Relaxed structures: amorphous Si80Al20 oxynitride with 75% N

A learned potential made each cell by melting and quenching, and DFT then relaxed it at 0 K.

A cell of the glass, with its volume free (Al8N44O14Si34), relaxed in r2SCAN+rVV10:
100
Lattice="10.4161 0 0 0 10.4161 0 0 0 10.4161" pbc="T T T"
N 4.977 2.892 0.007
O 1.665 2.46 0.117
Al 4.886 4.777 0.289
N 3.801 6.607 0.423
Si 8.002 5.342 0.816
Si 0.502 9.819 0.803
O 7.515 2.144 0.874
Al 5.572 7.367 0.85
N 9.389 9.021 0.919
N 5.902 0.189 1.012
O 6.446 5.806 1.035
Si 4.34 9.895 0.965
Si 5.88 1.932 1.097
N 1.731 8.525 1.142
O 1.499 5.492 1.421
O 3.292 0.515 1.458
Al 2.039 1.701 1.625
Si 3.072 5.896 1.829
N 0.623 0.568 2.043
N 4.165 4.692 2.008
N 9.065 5.038 2.143
N 4.946 8.643 2.203
Si 6.457 9.583 2.305
O 7.416 8.25 2.406
Si 0.307 5.447 2.497
Al 9.152 8.383 2.647
N 5.345 2.302 2.681
Si 1.668 8.088 2.838
N 2.454 2.781 3.021
Si 4.034 3.403 3.055
N 2.962 7.046 3.161
N 0.167 7.115 3.202
O 6.84 4.716 3.553
N 6.765 0.106 3.684
Si 0.391 0.25 3.678
Si 8.428 4.6 3.708
Si 4.418 7.805 3.683
N 9.416 9.673 3.905
N 0.71 4.698 4.014
Si 5.753 1.406 4.062
O 8.631 3.03 4.099
O 5.408 6.632 4.073
N 1.688 9.334 4.122
Si 1.445 3.057 4.343
N 4.441 3.976 4.644
Si 5.671 5.132 4.608
N 0.658 1.546 4.757
Si 8.031 10.065 4.766
N 4.236 1.197 4.926
Si 0.161 6.177 4.861
N 8.892 5.747 5.01
N 4.56 8.857 5.05
Si 3.465 10.169 5.229
N 6.367 2.25 5.481
Si 8.075 2.495 5.562
O 8.488 0.923 5.735
O 2.263 3.265 5.728
Si 4.695 2.695 5.812
Si 1.271 8.824 5.864
N 7.437 8.9 5.889
N 1.034 7.073 6.075
N 6.313 5.188 6.161
Si 8.035 5.154 6.418
Si 5.782 8.76 6.362
Al 1.025 0.936 6.504
N 2.422 10.012 6.504
N 8.683 3.575 6.704
N 0.038 9.653 6.772
Al 8.717 9.191 7.224
Si 2.558 3.469 7.333
N 4.198 2.782 7.444
N 5.382 7.561 7.574
N 5.577 10.039 7.646
Si 6.019 5.942 7.708
N 1.209 2.341 7.811
N 2.589 5.039 7.755
N 7.773 6.069 7.83
Si 1.47 6.218 7.79
Si 6.782 0.744 7.997
Al 10.043 3.576 7.952
N 10.375 5.433 8.219
O 8.14 0.015 8.336
Al 0.607 9.044 8.512
N 6.777 2.275 8.608
Si 9.134 6.428 8.688
N 9.297 8.154 8.67
Si 5.28 3.211 8.762
N 1.774 7.624 8.791
N 5.399 4.917 8.89
Si 5.419 8.746 8.861
N 9.591 2.413 9.33
Si 0.732 1.741 9.444
N 0.788 0.027 9.656
Si 8.047 2.654 9.842
N 4.059 9.023 9.923
N 6.666 8.284 10.004
O 7.978 4.278 10.052
Si 2.746 7.858 10.181
Si 8.389 8.353 10.158
O 8.742 6.59 10.395

A cell of the glass, with its volume free (Al8N44O14Si34), relaxed in r2SCAN+rVV10:
100
Lattice="10.51 0 0 0 10.51 0 0 0 10.51" pbc="T T T"
N 1.577 5.527 0.016
O 6.244 2.647 0.129
Si 9.71 2.717 0.195
Si 1.697 3.942 0.55
Si 5.2 1.436 0.701
N 0.801 2.592 0.7
Si 7.526 1.969 0.863
Al 2.058 1.075 1.217
Si 4.501 8.258 1.276
N 0.527 8.917 1.337
N 8.229 9.219 1.268
N 3.76 1.837 1.43
Al 5.582 5.392 1.352
N 4.172 6.599 1.417
Si 2.62 5.952 1.481
O 3.066 9.007 1.498
N 8.678 3.037 1.555
N 6.548 0.799 1.677
N 2.765 4.275 1.771
Si 9.615 9.185 2.229
Si 7.015 9.753 2.335
Si 3.94 3.21 2.427
N 5.48 3.931 2.408
Si 1.816 8.464 2.391
N 5.6 8.774 2.444
N 1.554 6.752 2.507
O 9.586 0.201 2.91
N 1.693 0.734 2.982
Si 9.104 3.673 3.11
N 9.46 5.399 3.118
O 6.781 6.46 3.2
Si 0.138 6.56 3.507
N 9.794 8.075 3.559
Si 0.168 1.099 3.748
Si 6.215 7.979 3.819
N 7.482 9.152 4.001
N 9.954 2.589 4.096
N 3.561 3.018 4.063
Al 6.056 3.626 4.128
Si 8.018 5.747 4.099
N 2.229 8.716 4.053
N 7.83 4.02 4.303
Si 2.193 10.393 4.399
O 5.935 2.016 4.992
Si 3.666 4.415 5.028
Si 8.804 8.415 4.968
N 3.277 6.049 5.127
N 0.71 6.472 5.098
Si 2.17 7.336 5.126
O 3.648 0.203 5.221
N 0.746 0.397 5.205
N 5.256 7.865 5.191
N 5.326 4.762 5.32
Al 4.089 1.936 5.471
N 8.058 6.815 5.49
Al 8.965 3.112 5.648
Si 4.864 6.33 5.838
Al 4.924 9.42 6.134
O 3.1 3.453 6.319
O 6.413 10.306 6.272
Si 6.531 1.365 6.421
N 9.681 8.984 6.47
Al 0.598 5.504 6.597
O 2.469 7.936 6.597
N 9.848 4.261 6.67
Si 0.25 10.378 6.727
N 7.96 2.071 6.974
Si 7.219 6.567 7.076
O 4.979 1.71 7.152
N 5.498 6.401 7.447
N 1.757 10.197 7.559
N 2.015 5.313 7.846
N 10.411 1.208 7.852
Si 2.968 3.946 7.916
Si 2.7 8.836 7.927
N 4.347 9.258 7.867
N 7.522 5.107 7.953
O 7.857 7.765 7.951
Si 9.448 8.072 8
Si 9.188 4.812 8.125
N 10.207 6.417 8.239
Si 9.005 1.994 8.378
Si 1.487 0.999 8.642
N 2.61 2.366 8.612
N 4.595 3.883 8.61
Si 4.363 2.125 8.676
Si 5.879 5.122 8.652
Si 1.339 6.357 9.028
O 6.928 9.953 9.085
N 9.449 3.521 9.222
Si 5.33 9.758 9.158
N 1.883 7.995 9.257
N 9.833 9.06 9.315
N 4.768 0.818 9.673
N 8.68 1.338 10.112
Si 0.832 9.171 10.147
Al 8.356 9.88 10.064
N 1.554 0.225 10.16
O 6.091 5.491 10.216
O 5.055 8.716 10.365

A cell of the glass, with its volume free (Al9N43O15Si33), relaxed in r2SCAN+rVV10:
100
Lattice="10.4513 0 0 0 10.4513 0 0 0 10.4513" pbc="T T T"
N 6.232 1.967 0.023
O 1.749 2.995 0.134
Al 4.725 0.882 0.203
O 3.38 7.734 0.313
N 5.133 9.584 0.289
O 0.667 9.188 0.405
N 9.249 1.758 0.697
Al 1.719 4.834 0.779
N 10.276 5.236 0.768
Si 6.651 9.429 0.963
N 5.001 5.701 1.095
Si 7.465 1.971 1.16
N 3.433 1.26 1.353
Si 2.126 2.238 1.565
Si 3.734 6.876 1.656
N 7.17 0.397 1.906
Si 0.346 8.739 1.974
N 7.231 3.507 2.085
Si 9.878 1.116 2.219
Si 5.869 4.751 2.214
N 2.442 5.925 2.184
Si 9.927 5.764 2.287
N 7.025 8.443 2.349
Al 2.641 10.384 2.258
O 2.034 3.613 2.419
N 1.126 1.2 2.533
O 10.024 7.339 2.466
N 9.622 9.885 2.473
N 1.873 8.781 2.644
N 4.324 7.763 3.008
Si 7.998 9.704 3
O 6.519 5.98 3.204
N 4.619 4.174 3.255
Si 2.967 4.707 3.26
Si 5.975 7.607 3.379
N 9.026 1.843 3.633
Si 8.196 3.449 3.561
N 9.42 4.818 3.598
Si 3.024 8.567 3.909
N 3.266 10.304 4.065
O 5.42 1.792 4.185
Al 1.578 0.95 4.502
Si 5.412 3.387 4.574
N 8.213 9.636 4.747
N 7.043 3.943 4.784
Si 4.157 1.048 4.925
N 2.41 4.889 4.858
N 2.819 2.171 4.984
N 6.24 7.692 5.031
Si 9.089 0.701 5.097
Al 6.798 5.851 5.131
Si 9.589 5.434 5.258
O 8.444 6.627 5.331
N 2.601 7.926 5.37
O 0.417 6.314 5.567
Si 2.05 6.359 5.669
Si 7.67 8.267 5.732
N 0.238 0.58 5.75
Si 2.879 3.579 5.895
N 4.565 3.792 6.012
N 8.02 1.433 6.168
N 9.402 4.087 6.348
N 5.004 0.577 6.373
O 2.545 0.421 6.921
Si 6.533 1.089 6.911
O 6.611 5.681 6.92
Si 8.293 2.875 7.062
Al 5.628 4.338 7.303
N 2.574 6.364 7.288
Al 2.588 8.224 7.286
Si 0.959 0.164 7.364
N 7.74 8.258 7.447
N 1.915 3.617 7.471
N 6.603 2.711 7.641
Si 3.97 0.241 7.726
Si 0.048 3.802 7.688
N 0.99 8.981 7.885
O 6.723 0.158 8.24
Al 6.982 6.73 8.347
N 3.853 9.136 8.32
N 9.37 2.678 8.384
Si 2.02 5.281 8.389
N 0.323 5.154 8.638
Si 7.831 9.475 8.64
N 0.974 1.161 8.825
N 4.14 1.591 8.897
Al 2.345 2.341 8.968
N 5.195 4.273 9.045
N 9.329 10.21 8.957
Si 5.628 2.683 9.121
N 5.336 6.984 9.176
O 8.115 5.723 9.296
Si 0.092 8.945 9.318
Si 9.813 1.366 9.454
O 9.907 7.489 9.58
Si 9.662 5.901 9.705
Si 4.495 8.379 9.691
N 2.852 5.282 9.829
Si 4.586 5.593 9.869
O 7.501 8.847 10.124

A cell of the glass, with its volume free (Al8N44O14Si34), relaxed in r2SCAN+rVV10:
100
Lattice="10.3034 0 0 0 10.3034 0 0 0 10.3034" pbc="T T T"
N 9.927 1.64 0.058
Si 9.689 3.382 0.111
N 0.959 3.882 0.141
Si 4.714 9.687 0.117
Si 3.889 5.301 0.231
N 9.192 9.203 0.391
Si 2.79 7.43 0.598
O 5.246 4.665 0.756
Si 10.13 7.853 0.942
O 8.432 3.85 1.02
O 8.99 6.634 0.994
N 3.44 8.887 1.103
Si 9.153 0.476 1.161
N 7.693 1.303 1.266
N 3.287 2.85 1.377
N 4.851 0.463 1.462
N 2.818 5.952 1.523
Si 6.269 1.033 2.123
Si 7.817 2.843 2.149
Al 4.835 3.593 2.088
N 2.034 0.611 2.386
N 0.682 8.136 2.368
Si 3.556 10.064 2.365
Si 8.384 6.218 2.472
N 6.217 2.655 2.71
O 7.072 5.302 2.703
N 9.7 0.273 2.836
Si 2.414 2.311 2.767
Si 0.886 9.751 3.042
N 1.514 3.803 3.121
Si 2.608 5.228 3.139
O 9.716 5.548 3.166
N 9.065 2.844 3.324
N 8.034 7.659 3.326
O 4.276 4.828 3.387
N 6.676 10.261 3.365
Si 6.566 8.571 3.481
Si 10.21 4.069 3.715
Al 5.75 5.863 3.744
N 5.237 7.591 3.679
N 3.911 9.936 4.089
Si 9.541 1.399 4.155
N 3.422 2.319 4.173
Al 0.677 7.406 4.165
N 1.974 6.079 4.536
N 1.305 9.132 4.596
O 0.699 1.636 4.783
Si 4.232 1.073 4.933
Si 7.032 0.248 5.008
Si 8.013 7.473 5.066
O 10.138 4.118 5.3
Si 2.763 9.451 5.316
N 6.993 8.867 5.352
N 8.502 0.958 5.493
Al 2.11 2.277 5.533
N 6.703 6.325 5.504
N 9.587 7.198 5.492
N 5.764 1.222 5.682
Al 5.408 7.845 5.653
O 3.596 8.212 6.036
O 6.057 3.994 6.191
Si 2.104 5.453 6.156
N 3.066 0.692 6.333
N 2.26 3.771 6.543
Si 5.887 2.504 6.836
Si 6.844 5.256 6.807
Al 10.088 3.919 6.979
Si 10.154 7.029 7.046
O 8.474 4.95 7.124
N 3.562 5.896 7.094
Si 8.503 1.254 7.227
O 1.14 7.991 7.158
N 0.724 5.56 7.418
O 7.282 2.279 7.615
N 5.503 8.096 7.593
N 9.95 2.129 7.674
N 4.438 2.682 7.68
Si 3.513 4.158 7.675
Si 3.784 7.633 7.726
Si 3.605 1.128 8.062
N 7.853 10.082 8.104
N 9.051 7.398 8.378
N 6.675 5.722 8.515
Si 6.171 9.533 8.466
Si 8.35 5.81 8.642
Si 1.447 8.642 8.634
N 3.046 8.906 8.586
N 0.275 9.871 8.608
N 4.916 0.356 8.896
Si 0.523 1.247 8.912
Si 9.024 9.13 8.952
N 2.233 1.635 9.083
N 3.042 4.37 9.328
O 9.403 4.785 9.349
Al 1.095 5.383 9.348
Al 5.759 7.132 9.266
N 4.004 6.798 9.734
N 1.156 7.377 10.011
N 6.14 8.751 10.04
Si 2.405 2.988 10.235
